Relaxed structures from a DFT study of CoP2 (P21/c)

They can include metastable forms and reference structures, such as a clean host or a free molecule. Learned potentials proposed many of the starting structures, and made any amorphous part.

A crystal (CoP2), relaxed in rev-vdW-DF2:
{"group": "P2_1/c", "cell": {"a": 5.539, "b": 5.539, "c": 5.608, "beta": 114.47}, "sites": [["Co", "4e", 0.228, 0.5013, 0.712], ["P", "4e", 0.1608, 0.629, 0.3186], ["P", "4e", 0.3426, 0.1274, 0.6322]]}
